Relaxed surfaces of Mg2HgCdS4 (I-42m)

Miller indices refer to the conventional cell with roughly a = 5.8 Å, c = 11.6 Å. A slab's termination, or an adsorbate's site, needn't be the most stable one. Unless it was free, the lattice is the bulk crystal's, which may come from another functional.

A (001) slab (3 Cd, 3 Hg, 6 Mg and 12 S atoms), relaxed in r2SCAN with the first 14 atoms held:
24
Lattice="5.7989 0 0 0 5.7989 0 0 0 31.5918" pbc="T T F"
S 1.462 1.462 11.405
S 4.337 4.337 11.405
Hg 0 0 12.927
Cd 2.899 2.899 12.927
S 4.337 1.462 14.449
S 1.462 4.337 14.449
Mg 2.899 0 15.796
Mg 0 2.899 15.796
S 1.438 1.438 17.142
S 4.361 4.361 17.142
Cd 0 0 18.665
Hg 2.899 2.899 18.665
S 4.361 1.438 20.187
S 1.438 4.361 20.187
Cd 0 0 8.359
S 4.171 1.628 8.676
S 1.628 4.171 8.676
Mg 2.899 0 10.051
Mg 0 2.899 10.051
Mg 2.899 0 21.55
Mg 0 2.899 21.55
S 1.632 1.632 22.938
S 4.167 4.167 22.938
Hg 0 0 23.193

A (102) slab (6 Cd, 6 Hg, 12 Mg and 24 S atoms), relaxed in r2SCAN:
48
Lattice="5.7989 0 0 0 16.3148 0 0 0 24.7178" pbc="T T F"
S 1.338 6.08 6.997
S 1.411 14.192 7.084
S 1.541 2.145 7.2
S 1.519 10.256 7.226
Hg 0.413 0.03 7.703
Mg 0.249 4.074 7.683
Cd 0.292 8.198 7.712
Mg 0.263 12.206 7.716
Hg 2.741 6.121 9.073
Mg 2.864 2.03 9.234
Cd 2.831 14.276 9.168
S 4.271 4.034 9.289
Mg 2.841 10.177 9.254
S 4.258 12.173 9.291
S 4.279 0.036 9.393
S 4.265 8.181 9.415
S 1.352 1.959 11.209
S 1.369 10.091 11.246
S 1.382 6.137 11.335
S 1.418 14.313 11.335
Cd 5.716 4.07 11.405
Mg 5.717 8.103 11.413
Hg 5.729 12.231 11.447
Mg 5.722 16.267 11.383
Hg 2.829 1.935 13.271
Mg 2.817 6.064 13.304
Cd 2.817 10.096 13.313
Mg 2.823 14.214 13.335
S 4.282 8.029 13.383
S 4.317 16.168 13.383
S 4.268 4.076 13.472
S 4.252 12.208 13.509
S 1.366 5.986 15.303
S 1.38 14.131 15.325
S 1.359 1.994 15.427
S 1.372 10.132 15.429
Mg 5.741 3.989 15.464
Mg 5.764 12.136 15.483
Cd 5.73 16.206 15.55
Hg 5.641 8.046 15.644
Mg 3.162 1.96 17.002
Cd 3.192 5.969 17.005
Mg 3.148 10.092 17.035
Hg 3.312 14.137 17.015
S 4.418 3.91 17.492
S 4.441 12.022 17.518
S 4.31 16.289 17.634
S 4.237 8.086 17.72

A (001) slab (3 Cd, 3 Hg, 6 Mg and 12 S atoms), relaxed in r2SCAN with the first 12 atoms held:
24
Lattice="5.7989 0 0 0 5.7989 0 0 0 30.0697" pbc="T T F"
S 1.438 1.438 11.405
S 4.361 4.361 11.405
Cd 0 0 12.927
Hg 2.899 2.899 12.927
S 4.361 1.438 14.449
S 1.438 4.361 14.449
Mg 2.899 0 15.796
Mg 0 2.899 15.796
S 1.462 1.462 17.142
S 4.337 4.337 17.142
Hg 0 0 18.665
Cd 2.899 2.899 18.665
Hg 0 0 5.467
Cd 2.899 2.899 8.296
S 4.523 1.276 8.677
S 1.276 4.523 8.677
Mg 2.899 0 10.053
Mg 0 2.899 10.053
S 4.279 1.52 20.198
S 1.52 4.279 20.198
Mg 2.899 0 21.572
Mg 0 2.899 21.572
S 0.757 0.757 22.796
S 5.042 5.042 22.796

A (110) slab (3 Cd, 3 Hg, 6 Mg and 12 S atoms), relaxed in r2SCAN with the first 8 atoms held:
24
Lattice="7.0519 0 0 -2.2835 6.672 0 0 0 24.6479" pbc="T T F"
Cd 0 0 11.29
S 2.421 0.769 11.29
Hg 2.384 3.336 11.29
S 4.825 4.133 11.29
Mg 3.526 0 13.341
S 5.814 0.885 13.324
Mg -1.142 3.336 13.341
S 1.146 4.221 13.358
S 2.515 0.78 7.106
S 4.845 4.04 7.106
Hg -1.909 6.404 7.647
Cd 2.625 3.164 7.653
Mg 3.527 0.033 9.192
Mg 5.879 3.324 9.192
S 5.816 0.883 9.256
S 1.092 4.26 9.253
S 2.401 0.803 15.367
S 4.786 4.141 15.367
Hg 6.963 0.064 15.523
Cd 2.362 3.352 15.463
Mg -0.863 3.15 17.055
Mg 1.508 6.468 17.055
S 5.846 0.862 17.637
S 1.219 4.169 17.562

A (101) slab (6 Cd, 6 Hg, 12 Mg and 24 S atoms), relaxed in r2SCAN with the first 22 atoms held:
48
Lattice="7.0519 0 0 -2.2835 10.5721 0 0 0 29.9065" pbc="T T F"
Mg 3.526 4.771 11.69
Mg -1.142 10.057 11.69
S 1.238 4.199 12.365
S 3.623 9.485 12.365
Hg 4.668 1.075 12.984
Hg 0 6.361 12.984
S 2.227 0.573 13.602
S 4.612 5.859 13.602
Mg 1.142 2.666 14.277
Mg 3.526 7.952 14.277
S 5.906 2.12 14.975
S 1.238 7.406 14.975
Cd 4.668 4.256 15.571
Cd 0 9.542 15.571
S 2.247 3.771 16.168
S 4.631 9.057 16.168
Mg 5.809 0.56 16.865
Mg 1.142 5.846 16.865
S 5.906 5.275 17.541
S 1.238 10.561 17.541
Hg 2.283 2.151 18.159
Hg 4.668 7.437 18.159
S -0.833 8.292 6.972
Hg 4.424 9.515 7.722
S -0.162 4.614 8.261
S 2.191 10.043 8.307
Hg 1.903 5.51 8.754
Mg -1.056 6.877 8.834
Mg 3.497 1.263 9.485
S 1.176 0.943 9.753
S 3.729 6.448 9.873
Cd 0.059 3.085 10.345
Cd 2.29 8.629 10.379
S -0.082 7.915 10.949
S 4.653 2.737 10.981
S -0.15 1.459 18.837
S 2.211 6.87 18.851
Mg 6.098 3.73 19.318
Mg 0.975 8.938 19.454
S 3.769 3.168 19.981
S -1.231 8.241 20.295
Mg 5.049 1.187 20.398
Cd 2.382 5.158 20.908
S 0.108 4.285 21.393
S 1.811 9.971 21.508
Mg -1.221 6.185 21.625
Cd 3.591 8.384 21.651
S 3.744 6.216 22.751
